Relaxed structures: I4/mcm Ta5Si3(110) on P61 In2Se3(10-10)

4 cells of Ta5Si3(110) on 1 of In2Se3(10-10), with [1-1-1] along [1-210]; the film is strained by +1.5% and −4.0% in the plane and +1.0% along its normal. The learned potential PET-MAD placed the film on the substrate, for up to three pairs of terminations. DFT then relaxed up to 6 Å on each side of the interface, with the rest of the substrate held and the rest of the film rigid, and the same atoms of each slab alone.

The interface (48 In, 72 Se, 48 Si and 80 Ta atoms), relaxed in r2SCAN+rVV10:
248
Lattice="7.2031 0 0 0 19.3163 0 0 0 51.84" pbc="T T F"
Se 5.067 2.857 6.81
Se 2.423 6.289 7.085
Se 4.628 10.372 7.072
Se 2.018 13.69 7.212
Se 2.478 18.684 7.218
Se 5.296 15.627 7.37
In 2.98 3.968 7.739
In 4.662 0.604 7.811
In 4.364 12.811 7.791
In 2.749 16.016 7.907
Se 5.8 6.843 8.985
Se 1.254 2.766 9.222
In 1.194 6.951 9.247
Se 1.232 9.594 9.169
In 5.759 9.678 9.249
In 6.253 16.294 9.626
In 1.425 19.25 9.619
Se 6.122 12.696 9.743
Se 5.993 19.046 9.776
Se 1.54 16.506 10.19
Se 5.126 3.634 11.18
In 4.76 6.54 11.352
Se 2.163 12.815 11.357
In 2.555 3.28 11.465
Se 2.17 6.09 11.509
In 2.267 10.158 11.471
Se 4.597 16.055 11.619
Se 2.922 0.422 11.694
Se 4.711 9.368 11.673
In 4.662 13.394 11.676
Se 6.079 18.993 13.445
In 6.081 3.753 13.588
Se 6.271 6.388 13.567
Se 0.728 10.049 13.554
Se 1.41 15.774 13.61
In 1.287 0.534 13.684
Se 1.401 3.168 13.837
In 1.052 12.889 13.76
In 6.03 16.108 13.83
Se 5.689 13.268 14.008
Se 2.241 6.829 15.268
Se 4.87 9.607 15.452
Se 4.669 2.896 15.557
In 4.794 6.973 15.627
In 2.225 9.669 15.652
In 4.978 0.011 15.792
In 2.409 16.631 15.818
Se 2.534 12.555 15.887
Se 2.333 19.265 15.993
Se 4.962 16.488 16.176
Se 1.514 3.61 17.436
In 1.173 6.45 17.614
Se 5.802 12.826 17.607
In 6.151 3.23 17.684
Se 5.793 6.116 17.834
In 5.916 10.192 17.761
Se 6.476 0.391 17.89
In 1.122 13.412 17.856
Se 0.932 16.046 17.878
Se 1.124 9.335 18
Se 2.478 18.993 19.683
In 2.48 3.753 19.826
Se 2.67 6.388 19.805
Se 4.329 10.049 19.792
Se 5.012 15.774 19.848
In 4.889 0.534 19.922
In 4.654 12.889 19.998
Se 5.002 3.168 20.075
In 2.428 16.108 20.068
Se 2.088 13.268 20.246
Se 5.843 6.829 21.506
Se 1.269 9.607 21.69
Se 1.067 2.896 21.795
In 1.193 6.973 21.865
In 5.827 9.669 21.89
In 1.377 0.011 22.03
Se 6.136 12.555 22.125
In 6.01 16.631 22.056
Se 5.934 19.265 22.231
Se 1.36 16.488 22.414
Se 5.115 3.61 23.674
Se 2.201 12.826 23.845
In 2.55 3.23 23.922
In 4.775 6.45 23.852
In 2.314 10.192 23.998
Se 2.874 0.391 24.128
Se 2.191 6.116 24.073
In 4.723 13.412 24.094
Se 4.534 16.046 24.116
Se 4.726 9.335 24.238
Se 5.991 19.056 25.53
In 1.128 0.572 26.026
In 6.15 3.831 26.014
Se 1.51 15.815 25.96
Se 6.076 6.466 26.138
In 6.164 16.246 26.154
Se 1.427 3.184 26.326
Se 1.04 10.114 26.333
In 1.163 12.884 26.286
Se 5.78 13.364 26.505
In 4.629 0.149 27.785
Se 4.77 2.75 27.927
Se 1.899 6.558 28.137
In 2.435 16.535 28.254
Se 1.999 19.178 28.329
In 4.627 6.093 28.376
Se 5.074 16.927 28.417
Se 2.579 13.278 28.533
In 2.18 9.126 28.555
Se 4.62 9.571 29.463
In 0.671 12.811 30.224
In 4.359 12.045 30.318
In 4.978 3.911 30.419
In 2.43 5.723 30.617
Se 0.696 9.88 30.74
Se 0.586 2.333 30.922
Se 6.22 6.797 30.935
Se 2.391 16.423 30.941
Se 4.086 0.63 30.956
Se 5.836 15.313 31.047
Ta 5.569 9.598 32.162
Ta 2.726 2.99 32.297
Ta 0.094 4.737 32.312
Ta 6.114 12.885 32.326
Ta 4.399 17.523 32.341
Ta 1.92 0.033 32.354
Ta 0.902 7.82 32.379
Ta 3.671 14.546 32.361
Si 3.243 8.796 33.065
Si 1.388 13.479 33.066
Si 6.779 18.406 33.074
Si 4.984 3.941 33.178
Ta 1.034 10.625 33.312
Ta 2.789 5.834 33.419
Ta 5.325 6.905 33.403
Ta 3.56 11.687 33.411
Ta 4.659 0.948 33.483
Ta 7.186 1.966 33.469
Ta 6.375 15.531 33.536
Ta 1.691 16.579 33.466
Si 5.902 11.161 34.29
Si 2.312 1.506 34.406
Si 1.405 3.897 34.39
Si 0.457 6.32 34.396
Si 6.79 8.764 34.383
Si 4.037 16.028 34.418
Si 3.169 18.425 34.417
Si 4.926 13.614 34.455
Ta 3.71 3.404 35.444
Ta 6.273 4.433 35.433
Ta 1.914 8.23 35.394
Ta 4.471 9.294 35.417
Ta 0.087 13.055 35.392
Ta 2.623 14.122 35.434
Ta 5.504 17.892 35.433
Ta 0.847 18.953 35.433
Si 4.086 6.33 35.631
Si 2.267 11.165 35.607
Si 5.888 1.521 35.665
Si 0.49 15.991 35.673
Ta 3.626 0.641 36.487
Ta 0.947 2.39 36.471
Ta 1.827 5.467 36.468
Ta 6.34 7.217 36.475
Ta 0.007 10.311 36.451
Ta 4.54 12.009 36.467
Ta 5.415 15.15 36.486
Ta 2.732 16.882 36.493
Ta 6.321 0.315 37.95
Ta 5.441 2.714 37.949
Si 2.9 3.127 37.948
Si 7.063 4.726 37.949
Ta 4.521 5.144 37.95
Ta 3.64 7.543 37.949
Si 1.099 7.956 37.948
Si 5.262 9.555 37.949
Ta 2.72 9.973 37.95
Ta 1.84 12.372 37.949
Si 6.502 12.785 37.948
Si 3.461 14.384 37.949
Ta 0.919 14.802 37.95
Ta 0.039 17.201 37.949
Si 4.701 17.614 37.948
Si 1.66 19.213 37.949
Ta 3.623 0.646 39.41
Ta 0.937 2.374 39.411
Ta 1.822 5.476 39.41
Ta 6.34 7.203 39.411
Ta 0.022 10.305 39.41
Ta 4.539 12.032 39.411
Ta 5.424 15.134 39.41
Ta 2.738 16.861 39.411
Si 5.88 1.514 40.292
Si 4.079 6.343 40.292
Si 2.279 11.172 40.292
Si 0.478 16.001 40.292
Ta 3.688 3.426 40.431
Ta 6.276 4.428 40.433
Ta 1.887 8.255 40.431
Ta 4.475 9.257 40.433
Ta 0.086 13.084 40.431
Ta 2.674 14.086 40.433
Ta 5.489 17.913 40.431
Ta 0.873 18.915 40.433
Si 2.281 1.512 41.517
Si 1.381 3.927 41.514
Si 0.48 6.341 41.517
Si 6.783 8.756 41.514
Si 5.883 11.17 41.517
Si 4.982 13.585 41.514
Si 4.082 15.999 41.517
Si 3.181 18.414 41.514
Ta 4.609 1.013 42.486
Ta 7.155 2.009 42.483
Ta 2.808 5.842 42.486
Ta 5.354 6.838 42.483
Ta 1.008 10.671 42.486
Ta 3.554 11.667 42.483
Ta 6.41 15.5 42.486
Ta 1.753 16.496 42.483
Si 4.983 3.923 42.638
Si 3.182 8.752 42.638
Si 1.381 13.581 42.638
Si 6.784 18.41 42.638
Ta 2.743 3.063 43.644
Ta 0.019 4.787 43.642
Ta 0.942 7.892 43.644
Ta 5.422 9.616 43.642
Ta 6.344 12.721 43.644
Ta 3.621 14.445 43.642
Ta 4.543 17.55 43.644
Ta 1.82 19.274 43.642
Ta 6.335 0.305 44.866
Ta 5.424 2.732 44.883
Ta 4.534 5.134 44.866
Ta 3.623 7.561 44.883
Ta 2.734 9.963 44.866
Ta 1.822 12.39 44.883
Ta 0.933 14.792 44.866
Ta 0.022 17.219 44.883
Si 3.794 0.728 45.052
Si 0.762 2.308 45.053
Si 1.994 5.557 45.052
Si 6.165 7.138 45.053
Si 0.193 10.386 45.052
Si 4.364 11.967 45.053
Si 5.595 15.215 45.052
Si 2.563 16.796 45.053

The strained slab of I4/mcm Ta5Si3(110) alone (48 Si and 80 Ta atoms), relaxed in r2SCAN+rVV10:
128
Lattice="7.2031 0 0 0 19.3163 0 0 0 25.92" pbc="T T F"
Ta 2.01 0.056 6.637
Ta 2.534 2.994 6.638
Ta 0.21 4.886 6.637
Ta 0.734 7.823 6.638
Ta 5.612 9.713 6.637
Ta 6.136 12.651 6.638
Ta 3.811 14.544 6.637
Ta 4.335 17.481 6.638
Si 4.973 3.941 7.23
Si 3.173 8.769 7.23
Si 1.372 13.598 7.23
Si 6.774 18.426 7.23
Ta 4.552 0.995 7.61
Ta 7.194 2.055 7.611
Ta 2.751 5.824 7.61
Ta 5.394 6.885 7.611
Ta 0.95 10.653 7.61
Ta 3.593 11.713 7.611
Ta 6.353 15.482 7.611
Ta 1.793 16.542 7.611
Si 2.272 1.524 8.691
Si 1.372 3.939 8.694
Si 0.471 6.354 8.691
Si 6.774 8.768 8.694
Si 5.873 11.182 8.69
Si 4.973 13.597 8.694
Si 4.073 16.012 8.691
Si 3.173 18.426 8.694
Ta 3.705 3.418 9.616
Ta 6.241 4.459 9.616
Ta 1.905 8.247 9.616
Ta 4.44 9.288 9.616
Ta 0.104 13.076 9.616
Ta 2.64 14.117 9.616
Ta 5.506 17.905 9.616
Ta 0.839 18.947 9.616
Si 5.873 1.524 9.818
Si 4.073 6.353 9.818
Si 2.272 11.182 9.818
Si 0.471 16.012 9.818
Ta 3.63 0.656 10.72
Ta 0.914 2.393 10.721
Ta 1.829 5.485 10.72
Ta 6.317 7.222 10.721
Ta 0.028 10.314 10.721
Ta 4.516 12.051 10.721
Ta 5.431 15.143 10.72
Ta 2.715 16.88 10.721
Ta 6.314 0.326 12.163
Ta 5.433 2.726 12.162
Si 2.893 3.139 12.162
Si 7.055 4.737 12.162
Ta 4.513 5.155 12.163
Ta 3.633 7.555 12.162
Si 1.092 7.968 12.162
Si 5.254 9.566 12.162
Ta 2.712 9.984 12.163
Ta 1.832 12.384 12.162
Si 6.494 12.797 12.162
Si 3.454 14.395 12.162
Ta 0.911 14.813 12.163
Ta 0.031 17.213 12.162
Si 4.693 17.626 12.162
Si 1.653 19.224 12.162
Ta 3.615 0.658 13.623
Ta 0.929 2.385 13.624
Ta 1.815 5.487 13.623
Ta 6.332 7.215 13.624
Ta 0.014 10.316 13.623
Ta 4.531 12.044 13.624
Ta 5.416 15.145 13.623
Ta 2.73 16.873 13.624
Si 5.872 1.525 14.506
Si 4.072 6.354 14.506
Si 2.271 11.183 14.506
Si 0.47 16.012 14.506
Ta 3.68 3.437 14.644
Ta 6.268 4.439 14.646
Ta 1.879 8.266 14.644
Ta 4.467 9.268 14.646
Ta 0.079 13.095 14.644
Ta 2.667 14.097 14.646
Ta 5.481 17.924 14.644
Ta 0.866 18.926 14.646
Si 2.273 1.524 15.731
Si 1.373 3.938 15.728
Si 0.473 6.353 15.731
Si 6.775 8.767 15.728
Si 5.875 11.182 15.731
Si 4.974 13.596 15.728
Si 4.074 16.011 15.731
Si 3.174 18.425 15.728
Ta 4.601 1.025 16.699
Ta 7.147 2.02 16.697
Ta 2.801 5.854 16.699
Ta 5.346 6.849 16.697
Ta 1 10.683 16.699
Ta 3.546 11.678 16.697
Ta 6.402 15.512 16.699
Ta 1.745 16.507 16.697
Si 4.975 3.934 16.852
Si 3.174 8.763 16.852
Si 1.374 13.592 16.852
Si 6.776 18.422 16.852
Ta 2.735 3.074 17.857
Ta 0.012 4.798 17.856
Ta 0.934 7.904 17.857
Ta 5.414 9.627 17.856
Ta 6.337 12.733 17.857
Ta 3.613 14.456 17.856
Ta 4.536 17.562 17.857
Ta 1.812 19.286 17.856
Ta 6.327 0.316 19.08
Ta 5.416 2.743 19.097
Ta 4.527 5.145 19.08
Ta 3.615 7.572 19.097
Ta 2.726 9.974 19.08
Ta 1.815 12.401 19.097
Ta 0.925 14.803 19.08
Ta 0.014 17.23 19.097
Si 3.787 0.74 19.266
Si 0.755 2.32 19.267
Si 1.986 5.569 19.266
Si 6.157 7.149 19.267
Si 0.185 10.398 19.266
Si 4.356 11.978 19.267
Si 5.587 15.227 19.266
Si 2.555 16.807 19.267

The interface (48 In, 72 Se, 48 Si and 80 Ta atoms), relaxed in r2SCAN+rVV10:
248
Lattice="7.2031 0 0 0 19.3163 0 0 0 51.84" pbc="T T F"
Se 5.067 2.857 6.735
Se 2.423 6.289 7.01
Se 4.628 10.372 6.997
Se 2.018 13.69 7.137
Se 2.478 18.684 7.143
Se 5.296 15.627 7.295
In 4.662 0.604 7.736
In 2.98 3.968 7.664
In 4.364 12.811 7.715
In 2.749 16.016 7.832
Se 5.8 6.843 8.91
Se 1.254 2.766 9.147
Se 1.232 9.594 9.094
In 1.194 6.951 9.172
In 5.759 9.678 9.174
In 1.425 19.25 9.544
In 6.253 16.294 9.551
Se 6.122 12.696 9.668
Se 5.993 19.046 9.701
Se 1.54 16.506 10.115
Se 5.126 3.634 11.105
In 4.76 6.54 11.277
Se 2.163 12.815 11.281
In 2.555 3.28 11.39
Se 2.17 6.09 11.434
In 2.267 10.158 11.396
Se 4.597 16.055 11.544
Se 2.922 0.422 11.619
Se 4.711 9.368 11.598
In 4.662 13.394 11.601
Se 6.079 18.993 13.37
In 6.081 3.753 13.513
Se 6.271 6.388 13.492
Se 0.728 10.049 13.479
Se 1.41 15.774 13.535
In 1.287 0.534 13.609
In 1.052 12.889 13.685
Se 1.401 3.168 13.762
In 6.03 16.108 13.755
Se 5.689 13.268 13.933
Se 2.241 6.829 15.193
Se 4.87 9.607 15.377
Se 4.669 2.896 15.482
In 4.794 6.973 15.552
In 2.225 9.669 15.577
In 4.978 0.011 15.717
In 2.409 16.631 15.743
Se 2.534 12.555 15.812
Se 2.333 19.265 15.918
Se 4.962 16.488 16.101
Se 1.514 3.61 17.361
In 1.173 6.45 17.539
Se 5.802 12.826 17.532
In 6.151 3.23 17.609
In 5.916 10.192 17.685
Se 6.476 0.391 17.815
Se 5.793 6.116 17.759
In 1.122 13.412 17.781
Se 0.932 16.046 17.802
Se 1.124 9.335 17.925
Se 2.478 18.993 19.608
Se 2.67 6.388 19.73
Se 4.329 10.049 19.717
In 4.889 0.534 19.847
In 2.48 3.753 19.751
Se 5.012 15.774 19.773
In 4.654 12.889 19.923
Se 5.002 3.168 20
In 2.428 16.108 19.993
Se 2.088 13.268 20.171
Se 5.843 6.829 21.431
Se 1.269 9.607 21.615
Se 1.067 2.896 21.72
In 1.193 6.973 21.79
In 5.827 9.669 21.815
In 1.377 0.011 21.955
In 6.01 16.631 21.981
Se 6.136 12.555 22.05
Se 5.934 19.265 22.156
Se 1.36 16.488 22.339
Se 5.115 3.61 23.599
In 2.55 3.23 23.847
In 4.775 6.45 23.777
Se 2.201 12.826 23.77
In 2.314 10.192 23.924
Se 2.191 6.116 23.997
In 4.723 13.412 24.019
Se 4.534 16.046 24.041
Se 2.874 0.391 24.053
Se 4.726 9.335 24.163
Se 0.548 9.664 25.646
Se 6.018 18.983 25.802
Se 6.403 6.334 25.867
In 6.088 3.73 25.983
In 1.266 0.463 26.066
In 1.039 13.384 26.059
Se 1.382 3.1 26.226
In 6.024 16.185 26.316
Se 5.68 13.359 26.428
Se 1.456 15.997 26.502
Se 4.514 9.724 27.589
In 4.859 7.219 27.716
Se 2.443 6.42 27.848
In 1.824 9.621 27.869
Se 4.661 2.808 27.953
Se 2.358 12.426 28.003
In 4.855 0.02 28.121
Se 2.233 19.271 28.405
Se 5.049 16.675 28.8
In 2.321 16.647 29.084
In 6.44 10.114 29.461
Se 6.573 6.556 29.693
Se 1.213 2.906 29.828
Se 4.86 12.422 29.908
In 5.486 3.669 30.277
In 2.633 5.678 30.29
In 1.402 12.197 30.369
Se 5.848 0.073 30.819
Se 0.275 14.68 30.842
Se 2.336 9.392 30.869
Ta 4.476 17.345 31.896
Ta 0.092 1.931 32.019
Ta 2.587 2.995 32.02
Ta 5.447 6.502 32.017
Ta 0.759 7.567 31.996
Ta 3.689 11.47 32.022
Ta 1.865 16.398 31.998
Si 5.819 9.468 32.097
Ta 6.215 12.587 32.054
Si 3.995 14.609 32.124
Si 2.263 19.208 32.082
Si 0.398 4.808 32.28
Ta 4.472 0.91 32.918
Ta 0.888 10.468 32.886
Ta 1.788 13.575 32.936
Ta 7.184 18.374 32.908
Ta 3.585 8.537 32.964
Ta 6.272 15.453 32.983
Ta 5.373 3.857 33.064
Ta 2.663 5.676 33.069
Ta 1.783 1.15 34.449
Si 6.423 1.548 34.432
Si 1.591 8.012 34.445
Ta 5.375 10.81 34.407
Si 2.78 11.287 34.43
Si 7.076 12.775 34.446
Ta 4.484 13.25 34.411
Si 5.194 17.747 34.393
Si 3.402 3.174 34.48
Ta 0.861 3.561 34.515
Si 4.658 6.325 34.492
Ta 6.246 8.39 34.473
Ta 3.612 15.674 34.507
Si 1.064 16.02 34.451
Ta 2.656 18.076 34.464
Ta 7.188 5.981 34.555
Ta 4.476 0.811 35.901
Ta 5.367 3.925 35.943
Ta 3.562 8.737 35.913
Ta 0.878 10.456 35.897
Ta 1.78 13.595 35.902
Ta 6.281 15.318 35.923
Ta 7.169 18.394 35.899
Ta 2.668 5.655 35.952
Si 0.427 4.758 36.841
Si 5.809 9.635 36.781
Si 4.042 14.41 36.8
Si 2.219 19.271 36.796
Ta 0.035 1.832 36.943
Ta 3.634 11.51 36.924
Ta 6.219 12.536 36.924
Ta 4.419 17.375 36.936
Ta 2.615 2.871 36.969
Ta 5.425 6.687 36.981
Ta 0.794 7.726 36.955
Ta 1.841 16.347 36.952
Si 4.922 2.368 38.007
Si 4.022 4.782 38.011
Si 3.121 7.197 38.007
Si 2.221 9.611 38.011
Si 1.32 12.026 38.007
Si 0.42 14.441 38.011
Si 6.722 16.856 38.007
Si 5.823 19.27 38.011
Ta 3.505 0.451 39.061
Ta 6.337 4.282 39.063
Ta 1.705 5.28 39.061
Ta 4.537 9.111 39.063
Ta 7.107 10.109 39.061
Ta 2.736 13.94 39.063
Ta 5.306 14.938 39.061
Ta 0.935 18.769 39.063
Si 1.319 2.366 39.214
Si 6.722 7.195 39.214
Si 4.921 12.024 39.214
Si 3.12 16.853 39.214
Ta 6.263 1.499 40.086
Ta 3.579 3.234 40.085
Ta 4.462 6.328 40.086
Ta 1.779 8.063 40.085
Ta 2.661 11.157 40.086
Ta 7.181 12.892 40.085
Ta 0.861 15.986 40.086
Ta 5.38 17.721 40.085
Si 4.304 0.741 41.542
Si 5.539 3.987 41.544
Si 2.503 5.57 41.542
Si 3.739 8.816 41.544
Si 0.702 10.399 41.542
Si 1.938 13.645 41.544
Si 6.104 15.229 41.542
Si 0.137 18.474 41.544
Ta 1.759 1.169 41.551
Ta 0.878 3.562 41.554
Ta 7.162 5.998 41.551
Ta 6.28 8.391 41.554
Ta 5.361 10.827 41.551
Ta 4.48 13.22 41.554
Ta 3.56 15.656 41.551
Ta 2.679 18.049 41.554
Ta 6.271 1.497 42.991
Ta 3.573 3.227 42.988
Ta 4.47 6.326 42.991
Ta 1.772 8.057 42.988
Ta 2.669 11.155 42.991
Ta 7.175 12.886 42.988
Ta 0.868 15.984 42.991
Ta 5.374 17.715 42.988
Ta 3.536 0.459 43.997
Si 1.323 2.363 43.994
Ta 6.307 4.266 44.001
Ta 1.735 5.288 43.997
Si 6.725 7.192 43.994
Ta 4.506 9.095 44.001
Ta 7.137 10.117 43.997
Si 4.924 12.021 43.994
Ta 2.705 13.924 44.001
Ta 5.337 14.946 43.997
Si 3.123 16.85 43.994
Ta 0.904 18.753 44.001
Si 4.922 2.364 45.118
Si 4.018 4.776 45.122
Si 3.121 7.193 45.118
Si 2.218 9.605 45.122
Si 1.321 12.022 45.118
Si 0.417 14.435 45.122
Si 6.723 16.851 45.118
Si 5.819 19.264 45.122

The strained slab of I4/mcm Ta5Si3(110) alone (48 Si and 80 Ta atoms), relaxed in r2SCAN+rVV10:
128
Lattice="7.2031 0 0 0 19.3163 0 0 0 26.88" pbc="T T F"
Ta 7.167 1.875 6.947
Ta 2.588 2.862 6.947
Si 0.375 4.785 6.886
Ta 5.367 6.704 6.948
Ta 0.786 7.691 6.947
Si 5.777 9.613 6.886
Ta 3.565 11.533 6.947
Ta 6.189 12.52 6.947
Si 3.976 14.443 6.886
Ta 1.765 16.362 6.948
Ta 4.388 17.349 6.947
Si 2.176 19.271 6.886
Ta 4.476 0.788 7.854
Ta 5.279 3.947 7.854
Ta 2.675 5.616 7.855
Ta 3.478 8.778 7.854
Ta 0.874 10.445 7.854
Ta 1.677 13.606 7.854
Ta 6.277 15.273 7.854
Ta 7.08 18.436 7.854
Ta 1.728 1.151 9.319
Si 6.382 1.594 9.339
Si 3.371 3.145 9.339
Ta 0.822 3.588 9.318
Ta 7.13 5.979 9.319
Si 4.58 6.424 9.339
Si 1.571 7.973 9.339
Ta 6.225 8.417 9.318
Ta 5.329 10.809 9.319
Si 2.78 11.253 9.339
Si 6.973 12.803 9.339
Ta 4.424 13.246 9.318
Ta 3.528 15.637 9.319
Si 0.979 16.082 9.339
Si 5.173 17.631 9.339
Ta 2.624 18.076 9.318
Ta 4.429 0.811 10.786
Ta 5.324 3.927 10.786
Ta 2.628 5.64 10.786
Ta 3.524 8.757 10.786
Ta 0.827 10.47 10.786
Ta 1.723 13.586 10.786
Ta 6.229 15.299 10.786
Ta 7.125 18.415 10.786
Si 0.374 4.784 11.667
Si 5.777 9.613 11.667
Si 3.976 14.442 11.667
Si 2.175 19.271 11.667
Ta 7.188 1.858 11.82
Ta 2.566 2.881 11.82
Ta 5.387 6.687 11.82
Ta 0.765 7.711 11.82
Ta 3.587 11.516 11.82
Ta 6.168 12.54 11.82
Ta 1.786 16.345 11.82
Ta 4.367 17.369 11.82
Si 4.877 2.371 12.873
Si 3.978 4.785 12.877
Si 3.076 7.2 12.873
Si 2.177 9.614 12.877
Si 1.276 12.029 12.873
Si 0.376 14.443 12.877
Si 6.678 16.858 12.873
Si 5.778 19.272 12.877
Ta 3.461 0.453 13.926
Ta 6.293 4.284 13.928
Ta 1.66 5.282 13.926
Ta 4.492 9.113 13.928
Ta 7.062 10.112 13.926
Ta 2.691 13.942 13.928
Ta 5.262 14.941 13.926
Ta 0.89 18.771 13.928
Si 1.275 2.368 14.079
Si 6.677 7.197 14.079
Si 4.876 12.026 14.079
Si 3.076 16.855 14.079
Ta 6.218 1.501 14.951
Ta 3.535 3.236 14.95
Ta 4.418 6.33 14.951
Ta 1.734 8.065 14.95
Ta 2.617 11.159 14.951
Ta 7.136 12.894 14.95
Ta 0.816 15.989 14.951
Ta 5.336 17.724 14.95
Si 4.259 0.744 16.408
Ta 1.715 1.171 16.417
Ta 0.834 3.564 16.419
Si 5.495 3.99 16.41
Si 2.459 5.573 16.408
Ta 7.117 6 16.417
Ta 6.236 8.393 16.419
Si 3.694 8.819 16.41
Si 0.658 10.402 16.408
Ta 5.316 10.829 16.417
Ta 4.435 13.223 16.419
Si 1.893 13.648 16.41
Si 6.06 15.231 16.408
Ta 3.516 15.658 16.417
Ta 2.635 18.052 16.419
Si 0.092 18.477 16.41
Ta 6.226 1.499 17.856
Ta 3.529 3.23 17.854
Ta 4.425 6.328 17.856
Ta 1.728 8.059 17.854
Ta 2.625 11.158 17.856
Ta 7.13 12.888 17.854
Ta 0.824 15.987 17.856
Ta 5.329 17.717 17.854
Ta 3.491 0.461 18.863
Si 1.278 2.365 18.86
Ta 6.262 4.269 18.866
Ta 1.69 5.29 18.863
Si 6.68 7.194 18.86
Ta 4.461 9.098 18.866
Ta 7.093 10.119 18.863
Si 4.88 12.024 18.86
Ta 2.661 13.927 18.866
Ta 5.292 14.948 18.863
Si 3.079 16.853 18.86
Ta 0.86 18.756 18.866
Si 4.878 2.366 19.984
Si 3.974 4.779 19.987
Si 3.077 7.195 19.984
Si 2.173 9.608 19.987
Si 1.276 12.024 19.984
Si 0.372 14.437 19.987
Si 6.678 16.853 19.984
Si 5.775 19.266 19.987
